Relaxed surfaces of ReCuNaCl6 (P21)

Miller indices refer to the conventional cell with roughly a = 6.4 Å, b = 6.0 Å, c = 11.2 Å, beta = 90.1°. A slab's termination, or an adsorbate's site, needn't be the most stable one. Unless it was free, the lattice is the bulk crystal's, which may come from another functional.

A (101) slab with CO added as an adsorbate (1 C, 48 Cl, 8 Cu, 8 Na, 1 O and 8 Re atoms), relaxed in r2SCAN+rVV10 with the first 36 atoms held:
74
Lattice="11.8773 0 0 5.9387 12.731 0 0 0 24.0826" pbc="T T F"
Cl 7.179 7.088 6.168
Cl 13.117 7.088 6.168
Na 2.917 4.903 6.346
Na 8.855 4.903 6.346
Cl 4.449 8.946 6.387
Cl 10.388 8.946 6.387
Cl 1.687 0.513 6.487
Cl 7.625 0.513 6.487
Cl 4.341 2.547 6.457
Cl 10.28 2.547 6.457
Re 5.933 7.987 7.93
Re 11.872 7.987 7.93
Cl 7.193 10.033 7.859
Cl 13.132 10.033 7.859
Re 3.012 1.476 8.065
Re 8.951 1.476 8.065
Cl 1.631 3.419 8.122
Cl 7.57 3.419 8.121
Cl 4.618 6.038 8.096
Cl 10.557 6.038 8.096
Cu 9.436 10.3 8.105
Cu 15.374 10.3 8.105
Cl 10.389 12.331 8.099
Cl 16.328 12.331 8.099
Cl 7.397 7.022 9.529
Cl 13.336 7.022 9.529
Cl 4.655 8.995 9.691
Cl 10.593 8.995 9.691
Cl 4.417 2.477 9.82
Cl 10.356 2.477 9.82
Cu 7.45 11.105 9.832
Cu 13.389 11.105 9.832
Cl 1.713 0.571 9.858
Cl 7.652 0.571 9.858
Na 6.051 4.65 9.974
Na 11.989 4.65 9.974
Na 8.995 7.813 11.565
Na 14.904 7.847 11.615
Cu 4.405 1.292 11.688
Cl 10.575 11.845 11.714
Cl 16.542 11.927 11.717
Cu 10.372 1.394 11.759
Cl 7.368 10.004 11.767
Cl 13.402 10.136 11.836
Cl 1.721 3.48 11.899
Cl 7.614 3.503 11.956
Cl 4.425 5.508 12.037
Cl 10.381 5.454 12.008
Cl 10.643 8.943 13.353
Cl 1.449 0.155 13.478
Cu 12.394 2.202 13.464
Cl 7.636 6.479 13.486
Cl 4.565 9.067 13.454
Re 5.95 11.008 13.509
Re 11.853 10.975 13.531
Cl 7.161 0.277 13.646
Cl 4.386 2.491 13.592
Re 3.026 4.467 13.649
Re 8.921 4.505 13.614
Cl 13.566 6.405 13.554
Cl 10.159 2.444 13.738
Cu 6.208 1.765 15.102
Cl 7.265 9.932 15.127
Cl 10.347 11.736 15.068
Cl 16.489 11.972 15.08
Cl 13.466 3.453 15.201
Na 5.879 7.557 15.185
Cl 13.185 9.979 15.187
Cl 7.496 3.668 15.294
Na 11.848 7.568 15.272
Cl 4.285 5.333 15.423
Cl 10.236 5.395 15.365
C 5.522 1.396 16.741
O 5.102 1.187 17.771

A (101) slab with CO added as an adsorbate (1 C, 48 Cl, 8 Cu, 8 Na, 1 O and 8 Re atoms), relaxed in r2SCAN+rVV10 with the first 36 atoms held:
74
Lattice="11.8773 0 0 5.9387 12.731 0 0 0 24.0826" pbc="T T F"
Cl 7.179 7.088 6.168
Cl 13.117 7.088 6.168
Na 2.917 4.903 6.346
Na 8.855 4.903 6.346
Cl 4.449 8.946 6.387
Cl 10.388 8.946 6.387
Cl 1.687 0.513 6.487
Cl 7.625 0.513 6.487
Cl 4.341 2.547 6.457
Cl 10.28 2.547 6.457
Re 5.933 7.987 7.93
Re 11.872 7.987 7.93
Cl 7.193 10.033 7.859
Cl 13.132 10.033 7.859
Re 3.012 1.476 8.065
Re 8.951 1.476 8.065
Cl 1.631 3.419 8.122
Cl 7.57 3.419 8.121
Cl 4.618 6.038 8.096
Cl 10.557 6.038 8.096
Cu 9.436 10.3 8.105
Cu 15.374 10.3 8.105
Cl 10.389 12.331 8.099
Cl 16.328 12.331 8.099
Cl 7.397 7.022 9.529
Cl 13.336 7.022 9.529
Cl 4.655 8.995 9.691
Cl 10.593 8.995 9.691
Cl 4.417 2.477 9.82
Cl 10.356 2.477 9.82
Cu 7.45 11.105 9.832
Cu 13.389 11.105 9.832
Cl 1.713 0.571 9.858
Cl 7.652 0.571 9.858
Na 6.051 4.65 9.974
Na 11.989 4.65 9.974
Na 9.013 7.808 11.603
Na 14.964 7.815 11.602
Cu 4.473 1.369 11.748
Cu 10.413 1.366 11.748
Cl 10.633 11.904 11.718
Cl 16.567 11.9 11.722
Cl 7.405 10 11.755
Cl 13.336 9.995 11.758
Cl 1.685 3.471 11.881
Cl 7.62 3.472 11.89
Cl 4.429 5.437 12.046
Cl 10.363 5.44 12.056
Cl 4.631 9.038 13.44
Cl 10.54 9.049 13.442
Cl 7.42 0.139 13.486
Cl 1.478 0.151 13.477
Cu 6.461 2.169 13.473
Cu 12.393 2.179 13.464
Cl 7.582 6.427 13.497
Cl 13.53 6.428 13.477
Re 5.998 10.988 13.507
Re 11.925 10.988 13.509
Re 2.964 4.477 13.646
Cl 4.219 2.428 13.724
Cl 10.154 2.429 13.725
Re 8.896 4.478 13.654
Cl 7.347 9.938 15.106
Cl 13.251 9.909 15.119
Cl 10.598 11.945 15.089
Cl 16.541 11.933 15.095
Cl 7.412 3.519 15.197
Cl 13.35 3.526 15.188
Na 11.811 7.552 15.212
Na 5.89 7.582 15.287
Cl 4.206 5.374 15.406
Cl 10.143 5.373 15.42
C 4.43 8.898 17.037
O 15.646 9.525 17.693

A (101) slab (48 Cl, 8 Cu, 8 Na and 8 Re atoms), relaxed in r2SCAN+rVV10 with the first 36 atoms held:
72
Lattice="11.8773 0 0 5.9387 12.731 0 0 0 24.0826" pbc="T T F"
Cl 7.179 7.088 6.168
Cl 13.117 7.088 6.168
Na 2.917 4.903 6.346
Na 8.855 4.903 6.346
Cl 4.449 8.946 6.387
Cl 10.388 8.946 6.387
Cl 1.687 0.513 6.487
Cl 7.625 0.513 6.487
Cl 4.341 2.547 6.457
Cl 10.28 2.547 6.457
Re 5.933 7.987 7.93
Re 11.872 7.987 7.93
Cl 7.193 10.033 7.859
Cl 13.132 10.033 7.859
Re 3.012 1.476 8.065
Re 8.951 1.476 8.065
Cl 1.631 3.419 8.122
Cl 7.57 3.419 8.121
Cl 4.618 6.038 8.096
Cl 10.557 6.038 8.096
Cu 9.436 10.3 8.105
Cu 15.374 10.3 8.105
Cl 10.389 12.331 8.099
Cl 16.328 12.331 8.099
Cl 7.397 7.022 9.529
Cl 13.336 7.022 9.529
Cl 4.655 8.995 9.691
Cl 10.593 8.995 9.691
Cl 4.417 2.477 9.82
Cl 10.356 2.477 9.82
Cu 7.45 11.105 9.832
Cu 13.389 11.105 9.832
Cl 1.713 0.571 9.858
Cl 7.652 0.571 9.858
Na 6.051 4.65 9.974
Na 11.989 4.65 9.974
Na 9.017 7.818 11.598
Na 14.956 7.82 11.601
Cu 10.403 1.368 11.749
Cl 10.623 11.906 11.72
Cl 16.562 11.904 11.719
Cu 4.478 1.373 11.753
Cl 7.391 9.997 11.758
Cl 13.327 9.996 11.757
Cl 1.688 3.471 11.884
Cl 7.629 3.478 11.87
Cl 4.425 5.447 12.044
Cl 10.368 5.444 12.05
Cu 6.463 2.174 13.443
Cl 10.534 9.052 13.449
Cl 1.475 0.147 13.481
Cl 7.416 0.142 13.48
Cu 12.395 2.177 13.466
Cl 7.584 6.429 13.475
Cl 13.52 6.431 13.475
Cl 4.599 9.052 13.451
Re 5.981 10.994 13.512
Re 11.918 10.993 13.512
Re 2.962 4.486 13.646
Re 8.897 4.48 13.644
Cl 4.224 2.444 13.725
Cl 10.153 2.433 13.723
Cl 7.314 9.925 15.118
Cl 13.246 9.919 15.118
Cl 10.59 11.949 15.092
Cl 16.531 11.952 15.09
Cl 7.407 3.529 15.182
Cl 13.353 3.53 15.188
Na 5.888 7.571 15.229
Na 11.813 7.566 15.227
Cl 4.204 5.393 15.407
Cl 10.14 5.381 15.408

A (101) slab (48 Cl, 8 Cu, 8 Na and 8 Re atoms), relaxed in HSE06+D4 with the first 36 atoms held:
72
Lattice="11.8773 0 0 5.9387 12.731 0 0 0 24.0826" pbc="T T F"
Cl 7.179 7.088 6.168
Cl 13.117 7.088 6.168
Na 2.917 4.903 6.346
Na 8.855 4.903 6.346
Cl 4.449 8.946 6.387
Cl 10.388 8.946 6.387
Cl 1.687 0.513 6.487
Cl 7.625 0.513 6.487
Cl 4.341 2.547 6.457
Cl 10.28 2.547 6.457
Re 5.933 7.987 7.93
Re 11.872 7.987 7.93
Cl 7.193 10.033 7.859
Cl 13.132 10.033 7.859
Re 3.012 1.476 8.065
Re 8.951 1.476 8.065
Cl 1.631 3.419 8.122
Cl 7.57 3.419 8.121
Cl 4.618 6.038 8.096
Cl 10.557 6.038 8.096
Cu 9.436 10.3 8.105
Cu 15.374 10.3 8.105
Cl 10.389 12.331 8.099
Cl 16.328 12.331 8.099
Cl 7.397 7.022 9.529
Cl 13.336 7.022 9.529
Cl 4.655 8.995 9.691
Cl 10.593 8.995 9.691
Cl 4.417 2.477 9.82
Cl 10.356 2.477 9.82
Cu 7.45 11.105 9.832
Cu 13.389 11.105 9.832
Cl 1.713 0.571 9.858
Cl 7.652 0.571 9.858
Na 6.051 4.65 9.974
Na 11.989 4.65 9.974
Na 9.025 7.833 11.614
Na 14.964 7.833 11.614
Cl 10.61 11.865 11.748
Cl 16.549 11.865 11.749
Cu 4.378 1.339 11.757
Cu 10.316 1.339 11.757
Cl 7.366 9.98 11.788
Cl 13.304 9.98 11.788
Cl 1.677 3.489 11.939
Cl 7.616 3.489 11.939
Cl 4.421 5.434 12.073
Cl 10.36 5.434 12.073
Cl 1.46 0.11 13.493
Cl 7.398 0.11 13.493
Cl 7.608 6.437 13.497
Cl 13.547 6.437 13.497
Cl 4.588 9.042 13.488
Cl 10.527 9.042 13.488
Re 5.968 10.972 13.533
Re 11.906 10.972 13.533
Cu 6.459 2.16 13.587
Cu 12.398 2.16 13.587
Re 2.964 4.491 13.672
Re 8.902 4.491 13.672
Cl 4.19 2.435 13.763
Cl 10.128 2.435 13.763
Cl 7.294 9.915 15.143
Cl 13.232 9.915 15.143
Cl 10.587 11.933 15.108
Cl 16.526 11.933 15.108
Cl 7.436 3.578 15.243
Cl 13.375 3.578 15.243
Na 5.891 7.558 15.244
Na 11.83 7.558 15.243
Cl 4.219 5.379 15.426
Cl 10.157 5.379 15.426

A (101) slab with CO added as an adsorbate (1 C, 48 Cl, 8 Cu, 8 Na, 1 O and 8 Re atoms), relaxed in HSE06+D4 with the first 36 atoms held:
74
Lattice="11.8773 0 0 5.9387 12.731 0 0 0 24.0826" pbc="T T F"
Cl 7.179 7.088 6.168
Cl 13.117 7.088 6.168
Na 2.917 4.903 6.346
Na 8.855 4.903 6.346
Cl 4.449 8.946 6.387
Cl 10.388 8.946 6.387
Cl 1.687 0.513 6.487
Cl 7.625 0.513 6.487
Cl 4.341 2.547 6.457
Cl 10.28 2.547 6.457
Re 5.933 7.987 7.93
Re 11.872 7.987 7.93
Cl 7.193 10.033 7.859
Cl 13.132 10.033 7.859
Re 3.012 1.476 8.065
Re 8.951 1.476 8.065
Cl 1.631 3.419 8.122
Cl 7.57 3.419 8.121
Cl 4.618 6.038 8.096
Cl 10.557 6.038 8.096
Cu 9.436 10.3 8.105
Cu 15.374 10.3 8.105
Cl 10.389 12.331 8.099
Cl 16.328 12.331 8.099
Cl 7.397 7.022 9.529
Cl 13.336 7.022 9.529
Cl 4.655 8.995 9.691
Cl 10.593 8.995 9.691
Cl 4.417 2.477 9.82
Cl 10.356 2.477 9.82
Cu 7.45 11.105 9.832
Cu 13.389 11.105 9.832
Cl 1.713 0.571 9.858
Cl 7.652 0.571 9.858
Na 6.051 4.65 9.974
Na 11.989 4.65 9.974
Na 9.005 7.816 11.582
Na 14.919 7.85 11.631
Cu 4.372 1.286 11.714
Cu 10.235 1.339 11.748
Cl 10.578 11.818 11.737
Cl 16.543 11.877 11.732
Cl 7.357 9.983 11.792
Cl 13.387 10.11 11.859
Cl 1.743 3.526 11.969
Cl 7.64 3.545 12.004
Cl 4.459 5.522 12.081
Cl 10.412 5.46 12.054
Cl 10.633 8.952 13.393
Cl 1.463 0.122 13.469
Cl 4.564 9.074 13.494
Re 5.956 10.997 13.521
Re 11.857 10.966 13.544
Cl 7.182 0.242 13.632
Cu 12.456 2.198 13.621
Cl 4.401 2.518 13.633
Cl 13.625 6.43 13.609
Cl 7.707 6.489 13.555
Cl 10.178 2.447 13.743
Re 3.068 4.492 13.691
Re 8.963 4.511 13.655
Cu 6.286 1.741 15.125
Cl 7.265 9.937 15.146
Cl 10.371 11.75 15.081
Cl 16.513 11.977 15.088
Na 5.895 7.566 15.199
Cl 13.178 9.981 15.206
Cl 1.662 3.503 15.28
Cl 7.558 3.678 15.341
Na 11.853 7.566 15.284
Cl 10.295 5.365 15.401
Cl 4.338 5.342 15.458
C 5.539 1.399 16.788
O 5.094 1.225 17.805
